Relaxed structures from a DFT study of these cases:
- bis(tert-butylimido)bis(dimethylamido)molybdenum adsorbed on a full inhibitor layer of ethanol (bound by EtOH → C2H5O* + ½ H2; 6.7 per nm²) on bare W(110)
- the reaction [C2H5O]* + Mo(NtBu)2(NMe2)2 → NMe2* + [C2H5O]Mo(NtBu)2(NMe2) (Mo(NtBu)2(NMe2)2 = bis(tert-butylimido)bis(dimethylamido)molybdenum) at a full inhibitor layer of ethanol (bound by EtOH → C2H5O* + ½ H2; 6.7 per nm²) on bare W(110)
- the reaction Mo(NtBu)2(NMe2)2 → Mo(NtBu)2(NMe2)* + NMe2* (Mo(NtBu)2(NMe2)2 = bis(tert-butylimido)bis(dimethylamido)molybdenum) at a full inhibitor layer of ethanol (bound by EtOH → C2H5O* + ½ H2; 6.7 per nm²) on bare W(110)
- the reaction Mo(NtBu)2(NMe2)2 → Mo(NtBu)(NMe2)2* + NtBu* (Mo(NtBu)2(NMe2)2 = bis(tert-butylimido)bis(dimethylamido)molybdenum) at a full inhibitor layer of ethanol (bound by EtOH → C2H5O* + ½ H2; 6.7 per nm²) on bare W(110)
- bis(tert-butylimido)bis(dimethylamido)molybdenum adsorbed on a full inhibitor layer of ethanol (bound by EtOH → C2H5O* + ½ H2; 6.7 per nm²), less one molecule per cell, on bare W(110)
- the reaction Mo(NtBu)2(NMe2)2 → Mo(NtBu)2(NMe2)* + NMe2* (Mo(NtBu)2(NMe2)2 = bis(tert-butylimido)bis(dimethylamido)molybdenum) at a full inhibitor layer of ethanol (bound by EtOH → C2H5O* + ½ H2; 6.7 per nm²), less one molecule per cell, on bare W(110)
- the reaction [C2H5O]* + Mo(NtBu)2(NMe2)2 → NMe2* + [C2H5O]Mo(NtBu)2(NMe2) (Mo(NtBu)2(NMe2)2 = bis(tert-butylimido)bis(dimethylamido)molybdenum) at a full inhibitor layer of ethanol (bound by EtOH → C2H5O* + ½ H2; 6.7 per nm²), less one molecule per cell, on bare W(110)
- the reaction Mo(NtBu)2(NMe2)2 → Mo(NtBu)(NMe2)2* + NtBu* (Mo(NtBu)2(NMe2)2 = bis(tert-butylimido)bis(dimethylamido)molybdenum) at a full inhibitor layer of ethanol (bound by EtOH → C2H5O* + ½ H2; 6.7 per nm²), less one molecule per cell, on bare W(110)

They can include metastable forms and reference structures, such as a clean host or a free molecule. Learned potentials proposed many of the starting structures, and made any amorphous part.

A slab (C32H80MoN4O10W84), relaxed in r2SCAN+rVV10 with the first 42 atoms held:
211
Lattice="12.9382 0 0 -5.9863 11.47 0 0 0 32.5" pbc="T T F"
W 3.862 0.273 6
W 11.586 0.819 6
W 6.373 1.365 6
W 1.159 1.912 6
W 8.883 2.458 6
W 3.669 3.004 6
W -1.545 3.55 6
W 6.179 4.096 6
W 0.965 4.643 6
W 8.69 5.189 6
W 3.476 5.735 6
W -1.738 6.281 6
W 5.986 6.827 6
W 0.772 7.374 6
W 8.497 7.92 6
W 3.283 8.466 6
W -1.931 9.012 6
W 5.793 9.558 6
W 0.579 10.104 6
W -4.635 10.651 6
W 3.09 11.197 6
W 0 0 8.235
W 7.724 0.546 8.235
W 2.51 1.092 8.235
W 10.235 1.639 8.235
W 5.021 2.185 8.235
W -0.193 2.731 8.235
W 7.531 3.277 8.235
W 2.317 3.823 8.235
W 10.042 4.37 8.235
W 4.828 4.916 8.235
W -0.386 5.462 8.235
W 7.338 6.008 8.235
W 2.124 6.554 8.235
W -3.09 7.101 8.235
W 4.635 7.647 8.235
W -0.579 8.193 8.235
W 7.145 8.739 8.235
W 1.931 9.285 8.235
W -3.283 9.832 8.235
W 4.441 10.378 8.235
W -0.772 10.924 8.235
W 8.89 2.467 10.447
W 3.863 0.271 10.486
W 11.58 0.81 10.482
W 6.375 1.38 10.463
W 1.156 1.914 10.47
W 3.664 3.011 10.498
W -1.547 3.548 10.476
W 6.194 4.109 10.455
W 0.96 4.645 10.48
W 8.698 5.2 10.478
W 3.485 5.752 10.486
W -1.731 6.293 10.465
W 5.992 6.838 10.476
W 0.765 7.378 10.469
W 8.503 7.913 10.48
W 3.284 8.464 10.466
W -1.93 9.011 10.48
W 5.773 9.528 10.524
W 0.571 10.091 10.462
W -4.637 10.646 10.466
W 3.088 11.185 10.476
W 7.713 0.574 12.519
W 0.065 0.051 12.63
W 2.425 1.026 12.646
W 5.111 2.211 12.644
W -0.274 2.696 12.639
W 10.046 4.378 12.551
W 4.82 4.937 12.59
W 2.183 6.52 12.589
W -0.53 8.142 12.649
W 7.125 8.691 12.625
W -3.194 9.848 12.645
W 10.239 1.668 12.691
W 7.49 3.29 12.684
W 2.343 3.751 12.708
W -0.344 5.464 12.686
W 7.347 6.034 12.66
W -3.075 7.116 12.694
W 1.919 9.302 12.68
W 4.292 10.374 12.688
W -0.801 10.959 12.678
W 4.656 7.699 12.888
O 3.137 5.187 14.068
O 6.678 10.12 14.182
O 10.245 0.28 14.301
O 5.07 0.896 14.3
O 2.628 2.337 14.289
O -0.042 4.056 14.307
O -3.398 8.545 14.328
O 0.678 8.788 14.342
O 7.32 4.648 14.351
O 4.765 7.754 14.821
H 2.363 11.386 15.033
H 6.911 1.376 15.087
H -1.919 3.963 15.14
H 1.157 6.934 15.102
H 0.939 1.665 15.23
H 9.187 4.438 15.198
H -1.572 8.886 15.226
H -4.657 10.809 15.247
C 9.363 0.141 15.41
C 5.896 1.121 15.436
C 8.215 4.894 15.435
H 6.732 7.745 15.414
C 1.904 2.105 15.503
C -0.872 3.857 15.457
H 5.167 4.447 15.458
C 3.183 5.262 15.511
H 8.383 5.971 15.504
C 0.915 7.945 15.469
C -2.626 8.776 15.505
C 7.323 10.323 15.452
H 9.066 2.238 15.645
H 5.899 6.229 15.589
H 3.388 6.304 15.744
C 5.772 7.305 15.708
H -0.752 2.822 15.794
H 2.943 8.561 15.827
H 0.218 10.506 15.768
H 3.008 0.313 15.876
H 12.196 0.628 15.901
H 2.186 5.006 15.877
H 7.538 9.346 15.891
H -2.942 9.735 15.929
H 5.518 2.007 15.955
H 1.704 3.068 15.978
H 3.95 3.317 16.01
H -0.03 7.86 16.018
H 3.686 10.727 15.976
C 4.253 4.355 16.052
H -2.565 6.706 16.058
H -0.569 5.848 16.191
C 9.375 1.387 16.256
C -0.073 11.386 16.342
C 2.661 1.185 16.433
C 2.004 8.467 16.374
C 6.483 11.159 16.382
C -2.82 7.666 16.51
H 10.373 1.588 16.644
H 7.339 3.329 16.643
C -0.549 4.827 16.568
H 5.562 10.645 16.655
C 7.684 4.357 16.751
H 1.739 9.43 16.81
H -1.054 11.206 16.783
H 3.536 1.661 16.874
H -3.856 7.623 16.858
H 0.431 4.634 17.009
H 8.691 1.287 17.102
H 4.486 4.619 17.085
H 6.855 4.957 17.127
H 6.63 0.064 17.155
C 5.447 7.639 17.152
H 2.153 7.758 17.195
H 2.017 0.862 17.255
H 5.27 8.708 17.284
H -5.898 11.371 17.297
H -1.296 4.737 17.362
H -2.175 7.823 17.379
H 8.484 4.373 17.498
H 4.559 7.106 17.496
H 6.286 7.351 17.793
H -2.718 10.172 18.069
H 2.353 3.401 18.167
H 8.001 9.381 18.318
H 11.248 1.082 18.708
H -0.744 2.577 18.703
H 4.711 2.619 18.727
H 2.727 5.013 18.809
H 10.448 2.629 19.034
C 2.359 4.016 19.068
C -2.678 10.433 19.135
C 11.365 2.055 19.187
H -2.019 11.294 19.254
H 1.334 4.107 19.431
H 5.11 4.208 19.405
C -4.938 9.655 19.383
C 4.682 3.228 19.633
N -4.006 10.736 19.628
H -2.232 9.577 19.665
H 6.989 9.95 19.662
H 8.268 8.75 19.951
C 3.241 3.371 20.142
H 5.303 2.747 20.392
N 2.738 2.06 20.452
C 11.651 1.874 20.68
N -0.071 1.12 20.825
H 10.414 0.102 20.868
Mo 1.645 0.751 20.878
H -0.338 3.809 20.893
H 9.563 1.617 21.224
H 3.614 5.22 21.219
C 10.51 1.084 21.335
H 10.871 3.809 21.286
C -1.139 3.237 21.363
C 3.22 4.22 21.418
H 2.198 4.312 21.79
H 3.827 3.753 22.195
H 10.707 0.944 22.399
H -0.893 3.107 22.418
N 2.062 0.25 22.734
H 4.059 0.88 22.651
H 7.076 11.057 23.178
C 3.353 0.452 23.36
H -2.22 10.973 23.73
C -4.894 11.171 23.66
H -4.573 10.186 24.029
H 3.268 1.131 24.222
H 0.972 0.356 24.535

A slab (C32H80MoN4O10W84), relaxed in r2SCAN+rVV10 with the first 42 atoms held:
211
Lattice="12.9382 0 0 -5.9863 11.47 0 0 0 32.5" pbc="T T F"
W 3.862 0.273 6
W 11.586 0.819 6
W 6.373 1.365 6
W 1.159 1.912 6
W 8.883 2.458 6
W 3.669 3.004 6
W -1.545 3.55 6
W 6.179 4.096 6
W 0.965 4.643 6
W 8.69 5.189 6
W 3.476 5.735 6
W -1.738 6.281 6
W 5.986 6.827 6
W 0.772 7.374 6
W 8.497 7.92 6
W 3.283 8.466 6
W -1.931 9.012 6
W 5.793 9.558 6
W 0.579 10.104 6
W -4.635 10.651 6
W 3.09 11.197 6
W 0 0 8.235
W 7.724 0.546 8.235
W 2.51 1.092 8.235
W 10.235 1.639 8.235
W 5.021 2.185 8.235
W -0.193 2.731 8.235
W 7.531 3.277 8.235
W 2.317 3.823 8.235
W 10.042 4.37 8.235
W 4.828 4.916 8.235
W -0.386 5.462 8.235
W 7.338 6.008 8.235
W 2.124 6.554 8.235
W -3.09 7.101 8.235
W 4.635 7.647 8.235
W -0.579 8.193 8.235
W 7.145 8.739 8.235
W 1.931 9.285 8.235
W -3.283 9.832 8.235
W 4.441 10.378 8.235
W -0.772 10.924 8.235
W 6.204 4.12 10.45
W 3.293 8.461 10.449
W 3.844 0.265 10.453
W 11.581 0.81 10.483
W 6.377 1.383 10.47
W 1.154 1.912 10.469
W 8.88 2.455 10.472
W 3.658 3.011 10.479
W -1.55 3.541 10.477
W 0.959 4.641 10.48
W 8.701 5.2 10.479
W 3.487 5.75 10.483
W -1.73 6.291 10.468
W 5.999 6.842 10.469
W 0.765 7.373 10.464
W 8.509 7.917 10.493
W -1.926 9.008 10.486
W 5.782 9.532 10.517
W 0.575 10.107 10.473
W -4.633 10.649 10.483
W 3.087 11.202 10.482
W 5.022 2.26 12.527
W 0.082 0.048 12.645
W -0.247 2.667 12.629
W 10.051 4.372 12.556
W 4.832 5 12.59
W 2.205 6.52 12.584
W 7.117 8.697 12.64
W 1.942 9.267 12.619
W 4.285 10.387 12.647
W -0.79 10.93 12.631
W 7.637 0.639 12.653
W 2.484 1.025 12.67
W 10.215 1.663 12.699
W 7.471 3.315 12.697
W 2.35 3.727 12.748
W -0.334 5.454 12.669
W 7.352 6.045 12.671
W -3.056 7.106 12.7
W -0.486 8.11 12.677
W -3.143 9.847 12.673
W 4.673 7.726 12.89
O 3.155 5.171 14.074
O 6.859 10.111 14.232
O 6.402 0.073 14.296
O 10.27 0.239 14.296
O 2.758 2.321 14.334
O 0.069 4.046 14.265
O -3.3 8.522 14.331
O 0.803 8.772 14.331
O 7.336 4.647 14.367
O 4.649 7.799 14.825
H 5.093 1.466 15.078
H 1.235 6.909 15.095
H -1.773 3.851 15.152
H 9.226 4.404 15.165
H -4.477 10.919 15.221
H 2.478 11.25 15.202
C 6.065 1.005 15.322
H 1.076 1.614 15.271
H 6.812 1.807 15.332
C 1.411 7.966 15.35
H 2.489 8.15 15.323
H -1.458 8.651 15.262
H 5.316 4.661 15.447
C 8.271 4.895 15.416
H 8.467 5.969 15.445
C 9.486 0.066 15.479
C 2.023 2.092 15.546
C -0.718 3.893 15.457
C 3.245 5.215 15.515
C -2.523 8.703 15.515
C -5.379 10.346 15.46
H 9.142 2.162 15.678
H 5.984 6.534 15.744
H 6.451 8.219 15.687
H 3.366 6.264 15.772
C 5.599 7.555 15.839
H -0.479 2.923 15.904
H 4.248 3.339 15.872
H 2.288 4.869 15.907
H -0.626 5.977 15.921
H 7.886 9.385 15.863
H -2.711 9.717 15.888
H 3.183 0.349 16.02
H 12.26 0.508 15.975
H 1.782 3.059 15.994
C 4.412 4.403 16.005
H 3.925 10.691 16.032
H -2.663 6.674 16.206
C 9.502 1.336 16.296
C -0.485 5.022 16.43
C 6.677 11.077 16.44
C 2.802 1.242 16.52
H 10.509 1.576 16.635
C -2.893 7.678 16.563
H -0.698 10.958 16.641
C 6.004 0.311 16.662
H 7.417 3.387 16.719
C 0.895 8.259 16.741
H 5.84 10.449 16.746
C 7.769 4.418 16.766
H -3.959 7.723 16.8
H -0.177 8.091 16.836
H 3.65 1.778 16.943
H 0.518 5 16.86
H 0.996 11.377 16.923
H 1.114 9.286 17.028
H 4.589 4.61 17.062
H 6.954 5.042 17.133
H 8.857 1.243 17.173
C 5.011 7.783 17.222
H -1.202 4.957 17.252
H 4.539 8.767 17.285
H -5.699 11.352 17.337
H 2.164 0.938 17.354
H 5.708 1.016 17.444
H 1.401 7.593 17.448
H 8.588 4.467 17.491
H 4.258 7.036 17.481
H -2.334 7.854 17.486
H 5.805 7.737 17.974
H -2.504 10.325 18.1
H -0.757 2.186 18.212
H 2.32 3.579 18.16
H -4.718 9.393 18.318
H 4.673 2.741 18.74
H 10.7 3.004 18.748
H 2.792 5.155 18.83
H 4.986 11.465 18.824
C -1.263 2.631 19.072
C 2.357 4.18 19.07
C -2.489 10.542 19.177
H -1.885 11.434 19.338
H -0.663 3.472 19.422
H 1.337 4.333 19.423
C -4.69 9.605 19.397
H 9.587 0.848 19.529
H 5.096 4.284 19.502
C 10.589 0.462 19.733
C 4.636 3.307 19.673
H -1.998 9.693 19.675
H 7.23 9.799 19.734
N -3.834 10.741 19.674
H -4.323 8.697 19.897
C 3.185 3.466 20.143
C 11.517 1.595 20.187
N 2.647 2.157 20.397
H 5.221 2.773 20.424
N -0.139 1.028 20.509
H 4.531 11.17 20.511
Mo 1.584 0.806 20.77
H 9.973 2.71 21.228
H 3.551 5.274 21.29
C 10.948 2.266 21.443
C 3.148 4.271 21.449
H -1.315 3.05 21.789
H 2.121 4.356 21.807
H 10.827 1.536 22.246
H 3.741 3.774 22.218
N 1.796 0.447 22.691
H 3.798 1.071 22.734
H 6.777 11.289 23.018
C 3.04 0.665 23.402
C -5.231 11.421 23.567
H -2.563 11.198 23.828
H -4.95 10.455 24.009
H 2.895 1.37 24.234
H 0.577 0.651 24.397

A slab (C32H80MoN4O10W84), relaxed in r2SCAN+rVV10 with the first 42 atoms held:
211
Lattice="12.9382 0 0 -5.9863 11.47 0 0 0 32.5" pbc="T T F"
W 3.862 0.273 6
W 11.586 0.819 6
W 6.373 1.365 6
W 1.159 1.912 6
W 8.883 2.458 6
W 3.669 3.004 6
W -1.545 3.55 6
W 6.179 4.096 6
W 0.965 4.643 6
W 8.69 5.189 6
W 3.476 5.735 6
W -1.738 6.281 6
W 5.986 6.827 6
W 0.772 7.374 6
W 8.497 7.92 6
W 3.283 8.466 6
W -1.931 9.012 6
W 5.793 9.558 6
W 0.579 10.104 6
W -4.635 10.651 6
W 3.09 11.197 6
W 0 0 8.235
W 7.724 0.546 8.235
W 2.51 1.092 8.235
W 10.235 1.639 8.235
W 5.021 2.185 8.235
W -0.193 2.731 8.235
W 7.531 3.277 8.235
W 2.317 3.823 8.235
W 10.042 4.37 8.235
W 4.828 4.916 8.235
W -0.386 5.462 8.235
W 7.338 6.008 8.235
W 2.124 6.554 8.235
W -3.09 7.101 8.235
W 4.635 7.647 8.235
W -0.579 8.193 8.235
W 7.145 8.739 8.235
W 1.931 9.285 8.235
W -3.283 9.832 8.235
W 4.441 10.378 8.235
W -0.772 10.924 8.235
W 5.983 6.842 10.448
W 3.281 8.469 10.427
W 3.856 0.269 10.479
W 11.593 0.838 10.503
W 6.372 1.37 10.457
W 1.16 1.904 10.508
W 8.88 2.456 10.481
W 3.677 2.999 10.487
W -1.542 3.544 10.468
W 6.194 4.134 10.462
W 0.958 4.622 10.474
W 8.701 5.189 10.463
W 3.478 5.748 10.477
W -1.732 6.268 10.478
W 0.767 7.373 10.46
W 8.485 7.882 10.501
W -1.937 8.994 10.468
W 5.784 9.544 10.511
W 0.587 10.123 10.464
W -4.652 10.644 10.491
W 3.087 11.201 10.46
W 2.114 6.532 12.537
W 2.496 0.927 12.64
W 10.31 1.706 12.633
W 5.034 2.29 12.644
W 7.563 3.304 12.555
W 4.846 4.966 12.557
W -0.396 5.508 12.632
W 7.067 8.739 12.64
W 1.909 9.358 12.619
W -3.209 9.728 12.642
W 4.312 10.346 12.566
W -0.824 10.958 12.59
W -0.096 2.729 12.711
W 10.092 4.325 12.674
W -3.087 7.103 12.651
W -0.516 8.192 12.662
W 7.673 0.581 12.805
W 2.316 3.805 12.758
W 7.332 6.012 12.842
W 4.591 7.673 12.846
W -5.915 11.467 12.79
O 4.276 0.93 14.029
O 10.89 0.196 14.07
O 4.091 3.773 14.198
O 0.766 8.859 14.309
O -1.913 5.136 14.372
O -3.104 8.217 14.397
O 7.072 10.022 14.369
N 1.101 3.284 14.497
O 7.699 0.744 14.742
O 7.342 5.961 14.753
O 4.459 7.846 14.766
H 1.633 1.262 14.933
H 0.348 5.236 14.952
H 5.53 4.809 15.229
H 2.161 7.591 15.172
H -1.29 8.82 15.159
H -4.036 10.462 15.196
H 6.969 2.58 15.333
H 3.911 5.513 15.269
H -1.652 7.093 15.297
C 4.526 1.086 15.442
C 1.386 2.202 15.441
H 8.69 2.372 15.448
H -1.267 3.448 15.367
C 1.005 4.475 15.37
C 4.471 4.578 15.365
C 1.187 8.04 15.413
C -2.071 8.096 15.393
H 3.505 10.999 15.417
C 4.564 11.27 15.421
H 5.416 1.697 15.536
C -1.964 4.276 15.529
H 1.981 4.945 15.51
C -4.964 9.95 15.485
C 7.744 1.838 15.612
H 9.975 3.832 15.56
H 0.463 7.235 15.556
H 8.223 8.903 15.618
H 5.16 10.384 15.621
H 9.156 6.083 15.659
H -0.401 10.725 15.689
H 6.147 8.362 15.777
H -2.167 10.613 15.844
H 3.691 1.633 15.859
C 8.096 6.124 15.915
C 5.268 7.729 15.915
H 5.633 6.706 15.996
H 0.503 2.02 16.061
H 2.185 2.484 16.125
C -1.295 11.217 16.075
H 11.834 1.295 16.252
H 10.139 1.718 16.345
H 7.892 7.126 16.311
C 10.84 0.893 16.416
H 0.643 4.199 16.366
H 1.928 9.745 16.497
H 8.008 4.098 16.636
H 0.339 0.122 16.735
C 1.29 8.876 16.668
C 4.264 4.014 16.753
H -0.826 5.63 16.823
C -2.504 8.295 16.838
C -5.468 10.525 16.788
C -1.696 4.974 16.85
H 4.936 3.191 16.999
H 3.235 3.727 16.965
C 7.753 5.099 16.975
H 0.311 9.225 16.992
C 7.6 1.407 17.061
H 4.089 9.102 17.113
H -2.878 9.293 17.05
H 6.564 10.034 17.145
H 6.692 5.12 17.223
H -2.544 5.563 17.187
H -3.255 7.578 17.159
C 4.528 8.105 17.178
H -1.217 11.306 17.162
H 8.315 0.617 17.293
H 6.603 1.02 17.266
H 10.799 0.489 17.43
H 4.476 4.832 17.447
H 3.734 7.391 17.41
H -1.616 8.134 17.457
H 1.713 8.271 17.474
H -4.693 10.365 17.543
H -1.493 4.212 17.61
H 7.787 2.244 17.737
H 8.309 5.304 17.893
H 5.229 8.095 18.018
H -0.118 1.884 18.245
H 2.405 1.883 18.366
H 5.531 6.158 19.148
C -0.139 1.805 19.332
Mo 1.418 5.625 19.357
C 2.364 1.907 19.458
N 0.995 3.921 19.467
H -2.151 7.079 19.535
H -0.117 0.746 19.606
H -0.493 8.918 19.593
H -1.076 2.24 19.687
H 2.442 0.881 19.83
H 3.219 2.482 19.82
H 5.168 4.547 19.784
H -1.581 5.414 19.778
N -0.065 6.861 19.755
C 1.057 2.557 19.925
H 1.201 8.528 19.947
N 2.98 6.095 20.011
C 5.358 5.586 20.06
C -1.421 6.451 20.066
C 0.17 8.239 20.149
H 4.552 8.221 20.297
H 6.263 5.626 20.671
C 4.162 6.156 20.831
H -1.624 6.551 21.141
C 4.427 7.621 21.2
H -0.03 8.385 21.22
C 0.977 2.538 21.455
H 0.982 1.511 21.828
H 0.06 3.028 21.787
H 3.781 4.283 21.843
H 5.329 7.713 21.811
H 3.582 8.022 21.763
H 1.822 3.076 21.884
C 3.936 5.332 22.102
H 3.05 5.689 22.63
H 4.8 5.405 22.768

A slab (C32H80MoN4O10W84), relaxed in r2SCAN+rVV10 with the first 42 atoms held:
211
Lattice="12.9382 0 0 -5.9863 11.47 0 0 0 32.5" pbc="T T F"
W 3.862 0.273 6
W 11.586 0.819 6
W 6.373 1.365 6
W 1.159 1.912 6
W 8.883 2.458 6
W 3.669 3.004 6
W -1.545 3.55 6
W 6.179 4.096 6
W 0.965 4.643 6
W 8.69 5.189 6
W 3.476 5.735 6
W -1.738 6.281 6
W 5.986 6.827 6
W 0.772 7.374 6
W 8.497 7.92 6
W 3.283 8.466 6
W -1.931 9.012 6
W 5.793 9.558 6
W 0.579 10.104 6
W -4.635 10.651 6
W 3.09 11.197 6
W 0 0 8.235
W 7.724 0.546 8.235
W 2.51 1.092 8.235
W 10.235 1.639 8.235
W 5.021 2.185 8.235
W -0.193 2.731 8.235
W 7.531 3.277 8.235
W 2.317 3.823 8.235
W 10.042 4.37 8.235
W 4.828 4.916 8.235
W -0.386 5.462 8.235
W 7.338 6.008 8.235
W 2.124 6.554 8.235
W -3.09 7.101 8.235
W 4.635 7.647 8.235
W -0.579 8.193 8.235
W 7.145 8.739 8.235
W 1.931 9.285 8.235
W -3.283 9.832 8.235
W 4.441 10.378 8.235
W -0.772 10.924 8.235
W 5.982 6.841 10.446
W 3.266 8.463 10.446
W -1.939 8.998 10.449
W 3.86 0.275 10.483
W 11.604 0.841 10.501
W 6.37 1.369 10.473
W 1.169 1.901 10.52
W 8.879 2.461 10.479
W 3.679 2.993 10.511
W -1.539 3.544 10.466
W 6.188 4.125 10.469
W 0.968 4.619 10.477
W 8.691 5.188 10.457
W 3.476 5.739 10.476
W -1.738 6.256 10.463
W 0.761 7.36 10.461
W 8.484 7.884 10.486
W 5.784 9.546 10.502
W 0.586 10.132 10.468
W -4.647 10.648 10.488
W 3.091 11.212 10.452
W 10.315 1.709 12.618
W 7.553 3.323 12.565
W 4.845 4.976 12.553
W -0.448 5.445 12.627
W 2.047 6.543 12.6
W -3.092 7.091 12.614
W -0.539 8.185 12.596
W 7.073 8.74 12.631
W 1.953 9.387 12.588
W -3.204 9.733 12.618
W 4.331 10.351 12.562
W -0.788 10.922 12.594
W 2.517 0.91 12.671
W 5.059 2.271 12.706
W -0.08 2.711 12.73
W 10.069 4.325 12.677
W 7.692 0.574 12.817
W 2.303 3.859 12.764
W 7.323 6.028 12.828
W 4.592 7.677 12.833
W -5.91 11.451 12.794
O 10.984 0.203 14.026
O 1.222 8.025 14.031
O 4.22 0.941 14.135
O 4.086 3.811 14.188
O -1.877 5.121 14.363
O -3.062 8.22 14.35
O 7.077 9.98 14.373
N 1.142 3.24 14.514
O 4.387 7.907 14.74
O 7.816 0.768 14.759
H 1.637 1.195 14.844
O 7.304 6.189 14.764
H -1.139 8.692 14.919
H 0.43 5.185 15.013
H -1.625 10.589 15.037
H 5.488 4.985 15.132
H -4.017 10.319 15.214
C 4.642 0.155 15.277
H 5.729 0.216 15.315
C 4.466 4.645 15.331
H 3.815 5.521 15.291
H -1.67 7.03 15.258
C -1.984 8.073 15.275
C 1.677 2.169 15.355
H 6.572 2.28 15.391
H -1.167 3.474 15.375
C 1.041 4.388 15.435
H 3.621 11.069 15.413
C 4.676 11.344 15.399
H 8.292 2.602 15.513
H 10.059 3.767 15.532
C -1.906 4.264 15.519
C 1.322 7.893 15.473
C -4.973 9.857 15.494
H 2.704 2.38 15.638
H 2.021 4.816 15.65
H 9.149 6.165 15.617
H 8.151 8.793 15.633
H 5.283 10.479 15.642
C 7.537 1.812 15.655
H 8.264 4.645 15.699
H 2.283 7.417 15.668
C 8.16 5.735 15.782
H 0.525 7.215 15.788
H 6.05 8.378 15.813
H 1.97 9.92 15.782
C 5.127 7.81 15.937
H 11.917 1.455 16.126
H 5.432 6.776 16.084
H 0.248 9.675 16.061
H 10.194 1.827 16.156
C 1.231 9.22 16.175
C 10.926 1.038 16.311
H 1.081 2.066 16.273
H 0.623 4.077 16.399
H 2.96 0.359 16.644
C 4.037 0.517 16.614
H 0.363 0.073 16.707
C 4.422 4.017 16.702
C -2.331 8.463 16.696
H 5.178 3.241 16.821
C -1.699 4.991 16.833
H -0.804 5.615 16.84
H -2.597 9.513 16.796
C -5.46 10.472 16.788
H 4.255 1.54 16.903
H 3.441 3.632 16.975
H 3.951 9.293 17.008
C 7.528 1.334 17.095
H -2.546 5.621 17.097
H -3.163 7.863 17.07
C 7.654 6.083 17.171
C 4.359 8.292 17.152
H 1.415 9.066 17.242
H 6.566 10.007 17.164
H 6.748 0.59 17.262
H 7.507 7.159 17.292
H -1.463 8.26 17.331
H 10.88 0.714 17.353
H 8.483 0.884 17.366
H 4.642 4.812 17.42
H 6.711 5.582 17.389
H 3.545 7.616 17.427
H -1.496 11.332 17.363
H -4.683 10.313 17.543
H -1.568 4.249 17.627
H 7.346 2.177 17.768
H 8.378 5.751 17.921
H 5.042 8.324 18.006
H -0.136 2.086 18.216
H 2.36 2.219 18.481
H 5.36 6.379 19.164
C -0.226 2.031 19.302
Mo 1.273 5.887 19.339
H -2.273 7.436 19.398
H -0.555 9.233 19.394
N 0.823 4.192 19.478
H -0.187 0.981 19.602
C 2.255 2.228 19.568
H -1.199 2.44 19.584
N -0.195 7.17 19.649
H -1.749 5.763 19.687
H 5.004 4.779 19.833
H 1.115 8.804 19.822
H 2.342 1.201 19.934
C 0.903 2.835 19.956
H 3.068 2.825 19.985
N 2.826 6.341 20.02
C -1.566 6.803 19.952
C 0.068 8.555 19.997
C 5.194 5.823 20.088
H 4.4 8.464 20.297
H 6.103 5.877 20.693
C 4 6.406 20.85
H -1.778 6.933 21.023
H -0.163 8.751 21.054
C 4.271 7.874 21.205
C 0.734 2.83 21.478
H -0.222 3.28 21.751
H 5.172 7.968 21.816
H 3.427 8.285 21.763
H 0.765 1.809 21.866
H 1.529 3.411 21.946
H 3.592 4.548 21.879
C 3.761 5.597 22.128
H 2.88 5.971 22.651
H 4.624 5.664 22.794
